Relaxed point defects in HgCuInTe3 (I-42d)

Each is one defect in a periodic cell, named by the atoms that it adds and removes. Nearby atoms may have rearranged, and its site needn't be the most stable one. Unless it was free, the lattice is the bulk crystal's, which may come from another functional.

Hg in place of one Te atom (Cu16Hg17In16Te47, charge +1, atomic moments summing to 0.6 μB), relaxed in r2SCAN:
96
Lattice="0 12.6525 0 12.6525 6.3262 0 3.1631 -3.1631 -19.1654" pbc="T T T"
Hg 12.623 6.338 -19.155
Hg 12.734 12.659 -19.153
Hg 9.496 3.227 -19.146
Hg 6.235 6.353 -19.123
Hg 15.802 15.767 -19.11
Te 10.99 1.479 -17.467
Hg 8.209 11.371 -17.528
Te 4.653 1.401 -17.39
Te 8.001 4.879 -17.425
Te 14.327 4.878 -17.422
Te 4.613 7.805 -17.362
Te 10.888 7.812 -17.403
Te 14.381 11.152 -17.421
In 6.408 9.608 -16.003
In 6.322 3.171 -15.942
In 12.66 3.173 -15.913
Cu 3.149 6.303 -15.855
In 12.652 9.478 -15.945
Cu 3.135 -0.021 -15.834
Cu 9.451 6.319 -15.843
Cu 9.692 12.822 -15.732
Te 8.046 1.544 -14.377
Te 4.555 4.731 -14.369
Te 10.871 4.742 -14.377
Te 8.062 7.889 -14.365
Te 14.404 7.908 -14.37
Te 4.519 11.045 -14.358
Te 10.851 11.019 -14.376
Te 14.4 14.208 -14.372
Cu 9.494 3.14 -12.889
Cu 3.165 3.161 -12.872
Cu 9.455 9.448 -12.863
Cu 3.151 9.452 -12.862
In 6.32 6.315 -12.795
In 12.643 6.312 -12.795
In 6.267 12.608 -12.789
In 12.62 12.648 -12.802
Te 4.619 1.699 -11.315
Te 8.016 4.591 -11.335
Te 14.349 4.61 -11.328
Te 4.619 8.003 -11.312
Te 10.946 8.014 -11.321
Te 8.009 10.938 -11.328
Te 14.323 10.937 -11.339
Te 10.944 14.344 -11.317
Hg 3.159 -0.008 -9.581
Hg 6.328 3.142 -9.566
Hg 3.134 6.308 -9.591
Hg 9.473 6.303 -9.598
Hg 6.325 9.472 -9.583
Hg 12.646 9.461 -9.574
Hg 9.469 12.636 -9.587
Hg 12.663 15.802 -9.575
Te 1.457 1.446 -7.832
Te 4.848 4.85 -7.846
Te 11.187 4.851 -7.849
Te 1.454 7.775 -7.83
Te 7.785 7.776 -7.843
Te 4.859 11.17 -7.843
Te 11.185 11.176 -7.844
Te 7.783 14.097 -7.829
In 3.15 3.157 -6.359
In 3.149 9.488 -6.36
In 9.48 9.481 -6.363
In 9.483 15.813 -6.368
Cu 6.303 6.316 -6.297
Cu 12.637 6.305 -6.28
Cu 6.307 12.633 -6.282
Cu 12.639 12.632 -6.28
Te 4.738 1.39 -4.791
Te 1.581 4.923 -4.771
Te 7.917 4.948 -4.803
Te 4.75 7.736 -4.793
Te 11.08 7.728 -4.79
Te 7.899 11.246 -4.784
Te 1.583 11.253 -4.773
Te 11.073 14.053 -4.794
In 6.334 3.167 -3.284
Cu 3.174 6.35 -3.308
Cu 9.502 6.348 -3.305
Cu 9.512 12.638 -3.315
Cu 3.172 12.658 -3.284
In 6.315 9.499 -3.214
In 12.659 9.476 -3.21
In 12.654 15.809 -3.218
Te 4.692 4.905 -1.778
Te 8.096 14.183 -1.797
Te 10.962 17.53 -1.751
Te 1.699 1.425 -1.706
Te 1.711 7.785 -1.735
Te 8.03 7.801 -1.748
Te 4.595 11.189 -1.706
Te 10.952 11.176 -1.731
Hg 3.079 3.321 -0.16
Hg 6.493 12.597 -0.166
Hg 0.029 6.29 -0.009

Hg in place of one Te atom (Cu16Hg17In16Te47, charge -1, atomic moments summing to 0.7 μB), relaxed in r2SCAN:
96
Lattice="0 12.6525 0 12.6525 6.3262 0 3.1631 -3.1631 -19.1654" pbc="T T T"
Hg 3.197 3.161 -19.157
Hg 6.408 -0.048 -19.145
Hg 9.493 3.16 -19.146
Hg 6.271 6.422 -19.09
Hg 3.301 9.368 -19.111
Hg 9.464 9.524 -19.149
Te 14.311 4.835 -17.535
Te 4.676 1.446 -17.404
Te 10.999 1.47 -17.44
Te 8.017 4.873 -17.442
Te 10.954 7.798 -17.427
Te 8.056 11.19 -17.388
Te 14.384 11.212 -17.439
Te 4.767 7.922 -17.246
Cu 2.814 0.265 -16.126
In 12.62 9.553 -15.964
In 6.381 3.156 -15.898
In 12.663 3.178 -15.939
Cu 3.234 6.339 -15.92
Cu 9.479 6.315 -15.885
Cu 9.488 12.707 -15.89
In 6.244 9.897 -15.461
Hg 3.573 -1.586 -14.39
Te 8.134 1.605 -14.354
Te 4.585 4.754 -14.372
Te 10.897 4.754 -14.377
Te 8.133 7.904 -14.373
Te 10.842 11.081 -14.375
Te 14.374 14.139 -14.401
Te 14.37 8.009 -14.346
In 6.24 12.246 -13.311
Cu 9.526 3.182 -12.857
Cu 3.241 3.163 -12.831
In 6.386 6.333 -12.839
In 12.665 6.314 -12.808
Cu 9.509 9.464 -12.847
In 12.623 12.593 -12.781
Cu 2.845 9.233 -12.627
Te 4.762 1.568 -11.509
Te 8.049 10.974 -11.365
Te 8.028 4.612 -11.309
Te 10.998 8.02 -11.308
Te 4.693 8.057 -11.338
Te 14.38 10.936 -11.31
Te 10.964 14.337 -11.31
Te 14.308 4.644 -11.225
Hg 3.285 0.119 -9.653
Hg 6.274 3.059 -9.662
Hg 3.194 6.349 -9.61
Hg 9.481 6.337 -9.601
Hg 6.438 9.556 -9.592
Hg 9.46 12.622 -9.595
Hg 12.69 9.461 -9.549
Hg 12.609 15.777 -9.522
Te 4.884 4.832 -7.88
Te 4.869 11.183 -7.861
Te 1.515 1.432 -7.832
Te 11.171 4.862 -7.822
Te 1.478 7.764 -7.83
Te 7.795 7.784 -7.825
Te 11.201 11.173 -7.843
Te 7.787 14.107 -7.835
In 3.183 3.171 -6.357
In 3.177 9.492 -6.373
In 9.502 9.485 -6.354
Cu 6.32 6.292 -6.295
Cu 12.661 6.305 -6.284
Cu 6.317 12.629 -6.286
Cu 12.648 12.624 -6.277
In 9.477 15.805 -6.349
Te 4.768 1.405 -4.788
Te 1.6 4.926 -4.775
Te 7.918 4.928 -4.775
Te 4.758 7.723 -4.805
Te 11.101 7.729 -4.792
Te 1.604 11.247 -4.783
Te 7.924 11.255 -4.785
Te 11.093 14.056 -4.791
Cu 3.186 6.345 -3.292
Cu 9.519 6.34 -3.3
Cu 3.187 12.67 -3.293
Cu 9.513 12.668 -3.297
In 6.342 3.163 -3.208
In 6.325 9.495 -3.228
In 12.683 9.477 -3.206
In 12.679 15.809 -3.211
Te 8.017 7.781 -1.762
Te 1.723 1.46 -1.726
Te 4.637 4.865 -1.742
Te 1.74 7.81 -1.716
Te 4.635 11.189 -1.739
Te 10.982 11.196 -1.749
Te 8.047 14.117 -1.741
Te 11.002 17.54 -1.743
Hg 9.438 9.527 -0.052
Hg 9.514 15.841 -0.03

Hg in place of one In atom (Cu16Hg17In15Te48, charge -1), relaxed in r2SCAN:
96
Lattice="0 12.6525 0 12.6525 6.3262 0 3.1631 -3.1631 -19.1654" pbc="T T T"
Te 4.618 1.465 -17.419
Te 10.945 1.461 -17.417
Te 8.014 4.861 -17.436
Te 14.343 4.856 -17.43
Te 4.622 7.787 -17.423
Te 10.949 7.787 -17.42
Te 8.019 11.179 -17.431
Te 14.341 11.187 -17.434
Cu 3.139 -0.008 -15.87
In 6.325 3.16 -15.941
In 12.655 3.154 -15.937
Cu 3.139 6.322 -15.873
Cu 9.465 6.32 -15.873
In 6.326 9.483 -15.935
In 12.655 9.484 -15.94
Cu 9.464 12.645 -15.87
Te 8.092 1.587 -14.368
Te 4.569 4.762 -14.384
Te 10.897 4.759 -14.385
Te 8.094 7.908 -14.363
Te 14.417 7.908 -14.368
Te 4.565 11.082 -14.379
Te 10.896 11.082 -14.385
Te 14.423 14.237 -14.361
Cu 3.183 3.178 -12.893
Cu 9.507 3.183 -12.887
Cu 3.183 9.505 -12.871
Cu 9.514 9.503 -12.884
In 6.331 0 -12.797
In 6.325 6.331 -12.79
In 12.66 6.322 -12.792
In 12.653 12.652 -12.797
Te 4.628 1.704 -11.336
Te 8.027 4.62 -11.326
Te 14.35 4.622 -11.316
Te 4.631 8.024 -11.312
Te 10.957 8.024 -11.325
Te 8.029 10.94 -11.335
Te 14.353 10.942 -11.339
Te 10.951 14.355 -11.335
Hg 3.207 -0.03 -9.564
Hg 6.325 3.151 -9.575
Hg 9.488 6.324 -9.57
Hg 3.104 6.353 -9.565
Hg 6.303 9.526 -9.554
Hg 12.669 9.477 -9.577
Hg 9.482 12.65 -9.593
Hg 12.685 15.75 -9.559
Te 4.855 4.86 -7.857
Te 11.204 4.853 -7.861
Te 11.171 11.165 -7.85
Te 1.464 1.453 -7.84
Te 1.442 7.763 -7.826
Te 7.775 7.78 -7.845
Te 4.877 11.199 -7.84
Te 7.808 14.123 -7.834
In 3.156 3.168 -6.365
In 9.458 9.491 -6.361
In 9.513 15.821 -6.36
Cu 6.317 6.302 -6.282
Cu 12.631 6.322 -6.283
Hg 3.152 9.496 -6.346
Cu 12.624 12.63 -6.303
Cu 6.318 12.653 -6.302
Te 4.751 1.408 -4.801
Te 1.58 4.936 -4.792
Te 7.926 4.924 -4.791
Te 4.758 7.699 -4.796
Te 11.064 7.743 -4.801
Te 1.572 11.297 -4.783
Te 7.9 11.262 -4.783
Te 11.088 14.061 -4.789
Cu 3.183 6.336 -3.303
Cu 9.507 6.34 -3.298
In 6.305 9.452 -3.261
Cu 3.171 12.677 -3.305
Cu 9.506 12.668 -3.305
In 12.687 15.857 -3.258
In 6.333 3.166 -3.233
In 12.657 9.494 -3.234
Te 1.699 7.796 -1.762
Te 4.63 11.183 -1.764
Te 1.704 1.474 -1.741
Te 4.629 4.853 -1.741
Te 8.037 7.796 -1.745
Te 10.956 11.188 -1.747
Te 8.029 14.115 -1.746
Te 10.95 17.507 -1.743
Hg 3.155 3.171 -0.001
Hg 0.013 6.338 -0.02
Hg 6.332 6.329 -0.016
Hg 12.651 6.324 -0.017
Hg 3.153 9.499 -0.025
Hg 9.485 9.496 -0.007
Hg 6.319 12.638 -0.02
Hg 9.476 15.826 -0.007

In in place of one Te atom (Cu16Hg16In17Te47, charge +1), relaxed in r2SCAN:
96
Lattice="0 12.6525 0 12.6525 6.3262 0 3.1631 -3.1631 -19.1654" pbc="T T T"
Hg 12.609 6.343 -19.152
Hg 6.253 6.408 -19.124
Hg 3.21 9.448 -19.117
Te 11.003 1.486 -17.504
Te 4.67 1.376 -17.43
Te 7.996 4.869 -17.432
Te 14.327 4.878 -17.436
Te 10.85 7.831 -17.44
Te 14.377 11.156 -17.423
In 8.156 11.344 -17.38
Te 4.649 7.84 -17.319
In 6.291 3.171 -15.971
In 12.645 9.45 -15.978
Cu 3.147 -0.014 -15.857
In 12.667 3.176 -15.927
Cu 3.148 6.314 -15.86
Cu 9.467 6.315 -15.862
In 6.437 9.643 -15.903
Cu 9.739 12.854 -15.728
Te 8.013 1.517 -14.404
Te 4.533 4.716 -14.372
Te 10.862 4.726 -14.385
Te 14.398 7.895 -14.381
Te 10.833 10.991 -14.396
Te 14.387 14.205 -14.367
Te 8.034 7.817 -14.337
Te 4.464 11.03 -14.331
Cu 3.144 3.147 -12.874
Cu 9.482 3.106 -12.909
Cu 9.42 9.422 -12.882
In 6.301 6.269 -12.773
In 12.637 6.301 -12.802
Cu 3.112 9.448 -12.832
In 6.229 12.584 -12.786
In 12.608 12.637 -12.811
Te 4.613 1.704 -11.312
Te 8.01 4.544 -11.331
Te 14.318 4.61 -11.303
Te 4.608 7.993 -11.311
Te 10.942 8.016 -11.337
Te 7.999 10.931 -11.34
Te 14.31 10.928 -11.341
Te 10.936 14.334 -11.321
Hg 3.154 -0.004 -9.584
Hg 3.128 6.302 -9.591
Hg 9.469 6.292 -9.626
Hg 12.641 9.449 -9.571
Hg 6.316 9.469 -9.583
Hg 9.454 12.632 -9.594
Hg 12.641 15.802 -9.558
Hg 6.318 3.132 -9.537
Te 7.789 7.766 -7.86
Te 11.179 11.175 -7.854
Te 1.458 1.447 -7.828
Te 4.836 4.848 -7.838
Te 11.178 4.861 -7.848
Te 1.454 7.775 -7.833
Te 4.86 11.179 -7.85
Te 7.79 14.094 -7.821
In 3.146 9.499 -6.365
In 9.487 9.467 -6.371
In 9.49 15.815 -6.366
In 3.157 3.144 -6.343
Cu 6.302 6.322 -6.304
Cu 12.638 6.306 -6.278
Cu 6.311 12.634 -6.279
Cu 12.64 12.626 -6.298
Te 4.747 1.385 -4.777
Te 1.569 4.918 -4.785
Te 7.928 4.957 -4.819
Te 11.09 7.732 -4.782
Te 4.755 7.751 -4.801
Te 7.912 11.238 -4.796
Te 1.592 11.267 -4.771
Te 11.1 14.063 -4.805
Cu 9.551 12.621 -3.352
In 6.36 3.181 -3.288
Cu 9.507 6.347 -3.305
Cu 3.143 6.373 -3.347
Cu 3.178 12.65 -3.251
In 6.319 9.516 -3.202
In 12.677 9.475 -3.195
In 12.666 15.821 -3.216
Te 4.679 4.929 -1.84
Te 8.034 7.803 -1.75
Te 8.126 14.166 -1.848
Te 1.742 1.469 -1.685
Te 1.726 7.805 -1.728
Te 4.649 11.227 -1.677
Te 10.955 11.178 -1.731
Te 10.984 17.548 -1.745
Hg 3.318 3.232 -0.067
Hg 6.391 12.863 -0.057
Hg 0.034 6.298 -0.015
Hg 6.295 6.384 -0.02
Hg 9.573 15.795 -0.036

In in place of one Te atom (Cu16Hg16In17Te47, charge +3), relaxed in r2SCAN:
96
Lattice="0 12.6525 0 12.6525 6.3262 0 3.1631 -3.1631 -19.1654" pbc="T T T"
Te 10.938 1.423 -17.473
Te 14.313 4.782 -17.493
Te 14.348 11.159 -17.461
Te 4.65 1.387 -17.429
Te 8.006 4.846 -17.442
Te 4.678 7.726 -17.45
Te 10.945 7.766 -17.422
Te 8.002 11.121 -17.395
Cu 2.847 0.186 -16.095
In 6.276 3.174 -15.962
In 12.554 3.159 -15.981
In 12.65 9.488 -15.986
Cu 3.168 6.291 -15.948
Cu 9.446 6.318 -15.897
In 6.248 9.494 -15.879
Cu 9.497 12.6 -15.925
In 3.814 10.87 -14.619
Te 8.159 1.608 -14.459
Te 14.363 14.177 -14.483
Te 4.551 4.764 -14.387
Te 10.852 4.771 -14.383
Te 8.083 7.916 -14.386
Te 10.906 11.064 -14.4
Te 14.403 7.931 -14.328
Cu 3.194 3.201 -12.881
Cu 9.506 3.175 -12.882
Cu 9.532 9.476 -12.919
In 6.351 6.308 -12.828
In 12.607 6.334 -12.807
In 12.636 12.609 -12.779
Cu 2.865 9.251 -12.723
In 6.717 0.378 -12.428
Te 4.654 8.05 -11.368
Te 4.605 1.731 -11.293
Te 8.022 4.611 -11.325
Te 14.355 4.673 -11.326
Te 10.946 8.033 -11.316
Te 8.068 10.901 -11.317
Te 14.361 10.941 -11.321
Te 10.97 14.358 -11.338
Hg 3.156 6.343 -9.601
Hg 9.485 6.314 -9.577
Hg 12.664 9.468 -9.574
Hg 12.655 15.781 -9.552
Hg 3.2 -0.007 -9.502
Hg 6.358 3.216 -9.5
Hg 6.314 9.487 -9.539
Hg 9.546 12.663 -9.541
Te 11.201 4.861 -7.86
Te 1.455 1.451 -7.834
Te 4.836 4.885 -7.842
Te 1.463 7.774 -7.838
Te 7.779 7.768 -7.846
Te 4.873 11.165 -7.813
Te 11.209 11.161 -7.839
Te 7.796 14.1 -7.837
In 3.159 3.158 -6.357
In 9.482 9.475 -6.367
In 9.502 15.814 -6.362
Cu 6.311 6.31 -6.28
Cu 12.64 6.304 -6.282
In 3.151 9.473 -6.336
Cu 6.326 12.641 -6.277
Cu 12.636 12.632 -6.284
Te 4.754 1.399 -4.806
Te 1.576 4.92 -4.8
Te 7.916 4.93 -4.801
Te 4.747 7.714 -4.787
Te 11.07 7.716 -4.806
Te 1.583 11.255 -4.784
Te 7.923 11.251 -4.797
Te 11.077 14.049 -4.795
Cu 3.176 6.306 -3.313
Cu 9.507 6.326 -3.315
Cu 3.181 12.665 -3.315
Cu 9.509 12.653 -3.309
In 6.341 3.155 -3.243
In 6.345 9.479 -3.248
In 12.667 9.461 -3.247
In 12.662 15.806 -3.229
Te 1.709 1.446 -1.757
Te 4.62 4.838 -1.759
Te 1.7 7.751 -1.761
Te 8.026 7.757 -1.758
Te 4.641 11.187 -1.775
Te 10.976 11.179 -1.766
Te 8.027 14.094 -1.753
Te 10.951 17.504 -1.759
Hg 3.214 9.445 -0.099
Hg 9.412 9.56 -0.106
Hg 0.082 12.542 -0.05
Hg 9.501 15.795 -0.054
Hg 3.233 3.089 -0.036
Hg 0.004 6.304 -0.016
Hg 6.309 6.301 -0.033
Hg 6.334 12.623 -0.029

In in place of one Te atom (Cu16Hg16In17Te47, charge -1), relaxed in r2SCAN:
96
Lattice="0 12.6525 0 12.6525 6.3262 0 3.1631 -3.1631 -19.1654" pbc="T T T"
Hg 9.492 9.521 -19.156
Hg 6.408 -0.074 -19.128
Hg 3.202 3.107 -19.118
Hg 9.497 3.143 -19.146
Hg 3.308 9.35 -19.14
Te 14.344 4.799 -17.497
Te 4.675 1.385 -17.351
Te 10.986 1.443 -17.431
Te 8.024 4.845 -17.441
Te 4.732 7.739 -17.393
Te 10.968 7.77 -17.433
Te 8.048 11.139 -17.385
Te 14.357 11.161 -17.441
Cu 2.809 0.202 -16.036
In 6.389 3.137 -15.888
In 12.652 3.155 -15.934
Cu 3.206 6.278 -15.926
Cu 9.483 6.304 -15.891
In 12.613 9.517 -15.946
Cu 9.471 12.668 -15.887
In 6.159 9.694 -15.659
In 3.961 -1.58 -14.379
Te 4.598 4.749 -14.373
Te 10.91 4.755 -14.377
Te 8.134 7.912 -14.411
Te 10.846 11.073 -14.371
Te 14.383 14.136 -14.417
Te 8.142 1.59 -14.34
Te 14.383 8.008 -14.303
In 6.149 -0.168 -13.122
Cu 9.52 3.197 -12.861
In 6.389 6.36 -12.859
Cu 9.487 9.472 -12.857
Cu 3.252 3.199 -12.81
In 12.648 6.328 -12.794
In 12.611 12.619 -12.791
Cu 2.821 9.34 -12.721
Te 4.673 8.127 -11.411
Te 8.024 11.019 -11.398
Te 4.748 1.737 -11.333
Te 8.026 4.64 -11.315
Te 10.979 8.045 -11.307
Te 14.367 10.972 -11.315
Te 10.957 14.358 -11.31
Te 14.309 4.675 -11.219
Hg 3.201 6.411 -9.659
Hg 3.288 0.133 -9.618
Hg 9.482 6.347 -9.596
Hg 12.695 9.474 -9.556
Hg 6.429 9.576 -9.623
Hg 9.454 12.619 -9.602
Hg 6.322 3.18 -9.544
Hg 12.604 15.794 -9.524
Te 4.848 4.911 -7.851
Te 4.87 11.182 -7.854
Te 1.49 1.438 -7.82
Te 11.159 4.868 -7.816
Te 1.486 7.785 -7.838
Te 7.783 7.809 -7.843
Te 11.198 11.185 -7.85
Te 7.8 14.117 -7.822
In 3.179 3.175 -6.373
In 3.174 9.501 -6.36
In 9.5 9.492 -6.364
Cu 6.32 6.334 -6.286
Cu 12.646 6.305 -6.274
Cu 6.317 12.635 -6.285
Cu 12.658 12.633 -6.292
In 9.479 15.81 -6.33
Te 4.76 1.412 -4.798
Te 1.592 4.914 -4.792
Te 7.904 4.94 -4.778
Te 4.754 7.739 -4.784
Te 11.084 7.732 -4.792
Te 1.594 11.248 -4.774
Te 7.925 11.253 -4.789
Te 11.103 14.054 -4.796
Cu 3.187 6.314 -3.311
Cu 9.512 6.338 -3.299
Cu 3.187 12.671 -3.297
Cu 9.531 12.651 -3.31
In 6.336 3.161 -3.211
In 6.334 9.501 -3.219
In 12.677 9.474 -3.216
In 12.678 15.799 -3.203
Te 8.019 7.774 -1.754
Te 8.054 14.107 -1.764
Te 1.719 1.461 -1.735
Te 4.627 4.851 -1.734
Te 1.709 7.736 -1.744
Te 4.642 11.189 -1.741
Te 10.982 11.18 -1.743
Te 10.985 17.523 -1.746
Hg 3.14 9.477 -0.025
Hg 9.472 9.49 -0.035
Hg 9.506 15.819 -0.027

In in place of one Te atom (Cu16Hg16In17Te47, charge -3), loosely relaxed in r2SCAN:
96
Lattice="0 12.6525 0 12.6525 6.3262 0 3.1631 -3.1631 -19.1654" pbc="T T T"
Hg 12.666 6.324 -19.119
Hg 15.792 9.503 -19.127
Hg 9.169 9.727 -18.992
Hg 6.589 -0.235 -18.948
Te 14.461 4.866 -17.466
Te 4.594 1.493 -17.429
Te 10.975 1.527 -17.426
Te 8.009 4.863 -17.433
Te 4.6 7.742 -17.384
Te 10.932 7.727 -17.444
Te 14.252 11.199 -17.431
In 8.33 11.467 -17.153
In 6.455 9.641 -16.166
In 6.28 3.17 -15.978
In 12.715 3.209 -16.007
In 12.585 9.435 -15.98
Cu 3.163 0.03 -15.852
Cu 3.082 6.297 -15.878
Cu 9.496 6.288 -15.848
Cu 9.677 12.914 -15.635
Te 10.912 4.71 -14.367
Te 4.539 4.76 -14.37
Te 8.052 7.854 -14.385
Te 14.394 7.922 -14.369
Te 4.509 11.04 -14.378
Te 14.387 14.222 -14.368
Te 8.044 1.665 -14.296
Te 10.889 11.083 -14.346
Cu 3.181 3.152 -12.879
Cu 9.469 9.439 -12.924
Cu 3.139 9.475 -12.881
In 6.276 12.599 -12.866
Cu 9.532 3.176 -12.833
In 6.343 6.319 -12.826
In 12.639 6.332 -12.825
In 12.687 12.587 -12.785
Te 8.021 10.934 -11.366
Te 4.641 1.679 -11.327
Te 8.013 4.606 -11.297
Te 14.319 4.611 -11.327
Te 4.622 8.014 -11.337
Te 10.945 8.025 -11.324
Te 14.405 10.914 -11.274
Te 10.974 14.319 -11.316
Hg 3.14 -0.002 -9.617
Hg 6.328 3.126 -9.566
Hg 3.196 6.33 -9.57
Hg 9.459 6.332 -9.597
Hg 6.318 9.489 -9.617
Hg 12.661 9.452 -9.583
Hg 9.47 12.634 -9.613
Hg 12.636 15.811 -9.575
Te 1.475 7.792 -7.855
Te 4.858 11.194 -7.866
Te 11.174 11.159 -7.863
Te 1.467 1.444 -7.828
Te 4.86 4.82 -7.825
Te 11.165 4.861 -7.843
Te 7.763 7.795 -7.85
Te 7.802 14.093 -7.823
In 3.159 9.506 -6.364
In 9.463 9.483 -6.356
In 3.155 3.139 -6.321
Cu 6.318 6.301 -6.301
Cu 12.634 6.312 -6.288
Cu 6.308 12.638 -6.28
Cu 12.656 12.618 -6.334
In 9.487 15.81 -6.336
Te 4.746 1.385 -4.774
Te 1.559 4.916 -4.799
Te 7.915 4.935 -4.796
Te 4.737 7.724 -4.849
Te 11.059 7.73 -4.813
Te 1.566 11.248 -4.797
Te 7.892 11.234 -4.792
Te 11.115 14.044 -4.829
Cu 9.503 6.336 -3.292
Cu 3.153 6.37 -3.344
Cu 3.154 12.619 -3.284
Cu 9.528 12.65 -3.349
In 6.342 3.176 -3.197
In 6.306 9.452 -3.22
In 12.646 9.459 -3.202
In 12.65 15.812 -3.204
Te 1.737 1.505 -1.768
Te 4.575 4.866 -1.826
Te 4.659 11.158 -1.773
Te 10.95 11.184 -1.756
Te 8.015 14.059 -1.821
Te 1.691 7.783 -1.744
Te 8.035 7.785 -1.737
Te 10.956 17.514 -1.736
Hg 6.236 6.299 -0.06
Hg 9.39 15.777 -0.074
Hg 3.135 9.558 -0.01
Hg 0.132 12.605 -0.04

In in place of one Te atom (Cu16Hg16In17Te47, charge +2, atomic moments summing to 0.7 μB), relaxed in r2SCAN:
96
Lattice="0 12.6525 0 12.6525 6.3262 0 3.1631 -3.1631 -19.1654" pbc="T T T"
Te 10.957 1.433 -17.471
Te 8.014 4.835 -17.453
Te 14.357 4.777 -17.487
Te 14.352 11.16 -17.463
Te 4.657 1.382 -17.418
Te 4.703 7.741 -17.411
Te 10.949 7.761 -17.441
Te 8.019 11.119 -17.406
Cu 2.841 0.201 -16.071
In 6.285 3.177 -15.965
In 12.595 3.157 -15.98
In 12.62 9.504 -15.999
Cu 3.172 6.289 -15.946
Cu 9.455 6.313 -15.91
Cu 9.498 12.611 -15.941
In 6.203 9.602 -15.785
In 3.871 -1.652 -14.491
Te 8.149 1.599 -14.458
Te 14.394 14.19 -14.461
Te 4.551 4.756 -14.385
Te 10.86 4.755 -14.4
Te 8.099 7.921 -14.418
Te 10.891 11.081 -14.4
Te 14.36 7.958 -14.335
Cu 3.175 3.198 -12.882
Cu 9.505 3.169 -12.894
In 6.369 6.328 -12.866
Cu 9.529 9.47 -12.927
In 12.595 6.325 -12.812
In 12.645 12.62 -12.797
Cu 2.866 9.303 -12.703
In 6.646 0.312 -12.507
Te 4.665 8.062 -11.387
Te 4.594 1.717 -11.31
Te 8.02 4.611 -11.346
Te 14.3 4.667 -11.281
Te 10.942 8.032 -11.318
Te 8.051 10.898 -11.335
Te 14.358 10.947 -11.319
Te 10.964 14.348 -11.344
Hg 9.482 6.306 -9.59
Hg 3.169 6.358 -9.621
Hg 12.665 9.461 -9.575
Hg 9.528 12.654 -9.563
Hg 3.19 -0.016 -9.511
Hg 6.362 3.201 -9.533
Hg 6.319 9.479 -9.542
Hg 12.612 15.766 -9.525
Te 4.846 4.879 -7.861
Te 11.199 11.16 -7.85
Te 1.46 1.448 -7.83
Te 11.179 4.856 -7.843
Te 1.471 7.767 -7.844
Te 7.785 7.764 -7.847
Te 4.87 11.16 -7.819
Te 7.79 14.094 -7.845
In 3.168 3.159 -6.363
In 9.484 9.473 -6.364
Cu 6.31 6.308 -6.286
Cu 12.64 6.301 -6.281
In 3.151 9.469 -6.336
Cu 6.322 12.634 -6.279
Cu 12.64 12.626 -6.294
In 9.486 15.802 -6.35
Te 4.754 1.397 -4.807
Te 1.579 4.914 -4.805
Te 7.91 4.926 -4.797
Te 4.75 7.711 -4.79
Te 11.075 7.717 -4.804
Te 1.582 11.246 -4.785
Te 7.92 11.244 -4.8
Te 11.082 14.04 -4.801
Cu 3.176 6.304 -3.317
Cu 9.505 6.328 -3.313
Cu 9.511 12.643 -3.315
Cu 3.181 12.66 -3.314
In 6.336 3.153 -3.235
In 6.34 9.48 -3.237
In 12.673 9.459 -3.24
In 12.661 15.795 -3.224
Te 1.712 1.444 -1.755
Te 4.617 4.837 -1.758
Te 1.705 7.748 -1.759
Te 8.032 7.765 -1.755
Te 4.637 11.181 -1.771
Te 10.978 11.172 -1.767
Te 8.032 14.09 -1.767
Te 10.958 17.504 -1.761
Hg 3.178 9.468 -0.066
Hg 9.457 9.526 -0.069
Hg 9.497 15.792 -0.057
Hg 3.244 3.077 -0.022
Hg 0.014 6.289 -0.011
Hg 6.317 6.298 -0.035
Hg 0.119 12.496 -0.041
Hg 6.326 12.64 -0.029
